Relaxed surfaces of Ti9Pt2N8 (I4/mmm)

Miller indices refer to the conventional cell with roughly a = 3.0 Å, c = 45.0 Å. A slab's termination, or an adsorbate's site, needn't be the most stable one. Unless it was free, the lattice is the bulk crystal's, which may come from another functional.

A (001) slab (8 N, 2 Pt and 9 Ti atoms, net moment 0.5 μB), relaxed in r2SCAN with the first 10 atoms held:
19
Lattice="2.96 0 0 0.0011 2.96 0 0 0 35.4452" pbc="T T F"
N 1.481 1.48 6.067
Ti 0 0 6.238
N 0 0 8.241
Ti 1.481 1.48 8.257
Ti 0 0 10.385
N 1.481 1.48 10.37
N 0 0 12.496
Ti 1.481 1.48 12.491
Ti 0 0 14.623
N 1.481 1.48 14.618
N 0 0 16.743
Ti 1.481 1.48 16.742
Ti 0 0 18.847
N 1.481 1.48 18.912
N 0 0 20.957
Ti 1.481 1.48 20.997
Pt 0 0 23.199
Ti 1.481 1.48 25.002
Pt 0 0 26.632

A (001) slab (8 N, 2 Pt and 9 Ti atoms, net moment 0.5 μB), relaxed in r2SCAN with the first 9 atoms held:
19
Lattice="2.96 0 0 0.0011 2.96 0 0 0 35.4452" pbc="T T F"
Pt 0 0 6.316
Ti 1.481 1.48 7.944
Pt 0 0 9.753
Ti 1.481 1.48 11.931
N 0 0 12.006
N 1.481 1.48 14.035
Ti 0 0 14.102
N 0 0 16.201
Ti 1.481 1.48 16.216
Ti 0 0 18.333
N 1.481 1.48 18.325
Ti 1.481 1.48 20.441
N 0 0 20.467
Ti 0 0 22.599
N 1.481 1.48 22.57
N 0 0 24.717
Ti 1.481 1.48 24.697
Ti 0 0 26.714
N 1.481 1.48 26.89

A (001) slab with F added as an adsorbate (1 F, 40 N, 10 Pt and 45 Ti atoms, net moment 2.8 μB), relaxed in r2SCAN with the first 45 atoms held:
96
Lattice="-2.9579 5.9199 0 -5.921 -2.96 0 0 0 35.4452" pbc="T T F"
Pt -5.92 0 6.316
Pt -2.96 0 6.316
Pt 0 0 6.316
Pt -5.919 2.96 6.316
Pt -2.959 2.96 6.316
Ti -4.44 -1.48 7.944
Ti -7.399 1.48 7.944
Ti -4.439 1.48 7.944
Ti -1.479 1.48 7.944
Ti -4.438 4.44 7.944
Pt -5.92 0 9.753
Pt -2.96 0 9.753
Pt 0 0 9.753
Pt -5.919 2.96 9.753
Pt -2.959 2.96 9.753
Ti -4.44 -1.48 11.931
Ti -7.399 1.48 11.931
Ti -4.439 1.48 11.931
Ti -1.479 1.48 11.931
Ti -4.438 4.44 11.931
N -5.92 0 12.006
N -2.96 0 12.006
N 0 0 12.006
N -5.919 2.96 12.006
N -2.959 2.96 12.006
N -4.44 -1.48 14.035
N -7.399 1.48 14.035
N -4.439 1.48 14.035
N -1.479 1.48 14.035
N -4.438 4.44 14.035
Ti -5.92 0 14.102
Ti -2.96 0 14.102
Ti 0 0 14.102
Ti -5.919 2.96 14.102
Ti -2.959 2.96 14.102
Ti -4.44 -1.48 16.216
N -5.92 0 16.201
N -2.96 0 16.201
N 0 0 16.201
Ti -7.399 1.48 16.216
Ti -4.439 1.48 16.216
Ti -1.479 1.48 16.216
N -5.919 2.96 16.201
N -2.959 2.96 16.201
Ti -4.438 4.44 16.216
N -4.44 -1.481 18.325
Ti -5.92 0 18.343
Ti -2.958 -0.001 18.322
N -7.4 1.481 18.325
N -4.439 1.48 18.325
N -1.48 1.48 18.325
Ti -5.918 2.962 18.322
Ti -2.961 2.961 18.322
N -4.438 4.44 18.325
Ti -2.959 5.918 18.322
Ti -4.441 -1.481 20.443
N -5.92 0 20.448
Ti -7.399 1.481 20.443
Ti -4.438 1.48 20.443
Ti -1.481 1.48 20.443
Ti -4.438 4.44 20.434
N -2.961 -0.001 20.464
N -0.001 0.001 20.464
N -5.918 2.959 20.464
N -2.958 2.961 20.464
Ti -5.92 0 22.537
N -4.443 -1.48 22.566
Ti -2.963 -0.002 22.609
Ti -0.002 0.003 22.609
N -7.397 1.48 22.566
N -4.44 1.477 22.566
N -1.479 1.483 22.566
Ti -5.917 2.957 22.609
Ti -2.956 2.962 22.609
N -4.438 4.44 22.566
Ti -4.468 -1.459 24.691
N -5.92 0 24.73
N -2.954 0.003 24.717
Ti -7.372 1.459 24.691
Ti -4.46 1.452 24.691
Ti -1.459 1.508 24.691
N -5.922 2.966 24.717
N -2.965 2.957 24.717
Ti -4.438 4.44 24.692
N -2.955 5.914 24.717
Ti -2.978 -0.008 26.707
Ti -0.008 0.018 26.707
Ti -5.91 2.942 26.707
Ti -2.941 2.968 26.707
N -4.438 -1.484 26.843
N -7.402 1.484 26.843
N -4.435 1.483 26.843
N -1.484 1.477 26.843
N -4.438 4.44 26.867
Ti -5.92 0 27.079
F -5.92 0 28.882

A (001) slab (40 N, 10 Pt and 45 Ti atoms, net moment 2.8 μB), relaxed in r2SCAN with the first 45 atoms held:
95
Lattice="-2.9579 5.9199 0 -5.921 -2.96 0 0 0 35.4452" pbc="T T F"
Pt -5.92 0 6.316
Pt -2.96 0 6.316
Pt 0 0 6.316
Pt -5.919 2.96 6.316
Pt -2.959 2.96 6.316
Ti -4.44 -1.48 7.944
Ti -7.399 1.48 7.944
Ti -4.439 1.48 7.944
Ti -1.479 1.48 7.944
Ti -4.438 4.44 7.944
Pt -5.92 0 9.753
Pt -2.96 0 9.753
Pt 0 0 9.753
Pt -5.919 2.96 9.753
Pt -2.959 2.96 9.753
Ti -4.44 -1.48 11.931
Ti -7.399 1.48 11.931
Ti -4.439 1.48 11.931
Ti -1.479 1.48 11.931
Ti -4.438 4.44 11.931
N -5.92 0 12.006
N -2.96 0 12.006
N 0 0 12.006
N -5.919 2.96 12.006
N -2.959 2.96 12.006
N -4.44 -1.48 14.035
N -7.399 1.48 14.035
N -4.439 1.48 14.035
N -1.479 1.48 14.035
N -4.438 4.44 14.035
Ti -5.92 0 14.102
Ti -2.96 0 14.102
Ti 0 0 14.102
Ti -5.919 2.96 14.102
Ti -2.959 2.96 14.102
Ti -4.44 -1.48 16.216
N -5.92 0 16.201
N -2.96 0 16.201
N 0 0 16.201
Ti -7.399 1.48 16.216
Ti -4.439 1.48 16.216
Ti -1.479 1.48 16.216
N -5.919 2.96 16.201
N -2.959 2.96 16.201
Ti -4.438 4.44 16.216
N -4.44 -1.48 18.322
Ti -5.92 0 18.329
Ti -2.96 0 18.33
Ti 0 0 18.33
N -7.399 1.48 18.322
N -4.439 1.48 18.322
N -1.48 1.48 18.322
Ti -5.919 2.96 18.33
Ti -2.959 2.96 18.33
N -4.438 4.44 18.322
Ti -4.44 -1.48 20.434
Ti -7.4 1.48 20.434
Ti -4.439 1.48 20.434
Ti -1.48 1.48 20.434
Ti -4.438 4.44 20.434
N -5.92 0 20.462
N -2.96 0 20.462
N 0 0 20.462
N -5.919 2.96 20.462
N -2.959 2.96 20.462
Ti -5.92 -2.959 22.59
N -4.44 -1.48 22.563
Ti -5.92 0 22.591
Ti -2.961 0.001 22.59
N -7.4 1.48 22.563
N -4.44 1.48 22.563
N -1.479 1.48 22.563
Ti -5.92 2.959 22.59
Ti -2.958 2.959 22.59
N -4.438 4.44 22.563
Ti -4.439 -1.48 24.687
N -5.92 0 24.707
N -2.96 0 24.707
N 0 0 24.707
Ti -7.401 1.48 24.687
Ti -4.439 1.482 24.687
Ti -1.48 1.478 24.687
N -5.919 2.96 24.707
N -2.959 2.96 24.707
Ti -4.438 4.44 24.687
Ti -5.92 0 26.705
Ti -2.962 0 26.706
Ti 0 0.002 26.706
Ti -5.919 2.958 26.706
Ti -2.957 2.96 26.706
N -4.44 -1.479 26.882
N -7.399 1.479 26.882
N -4.441 1.48 26.882
N -1.478 1.48 26.882
N -4.438 4.44 26.881
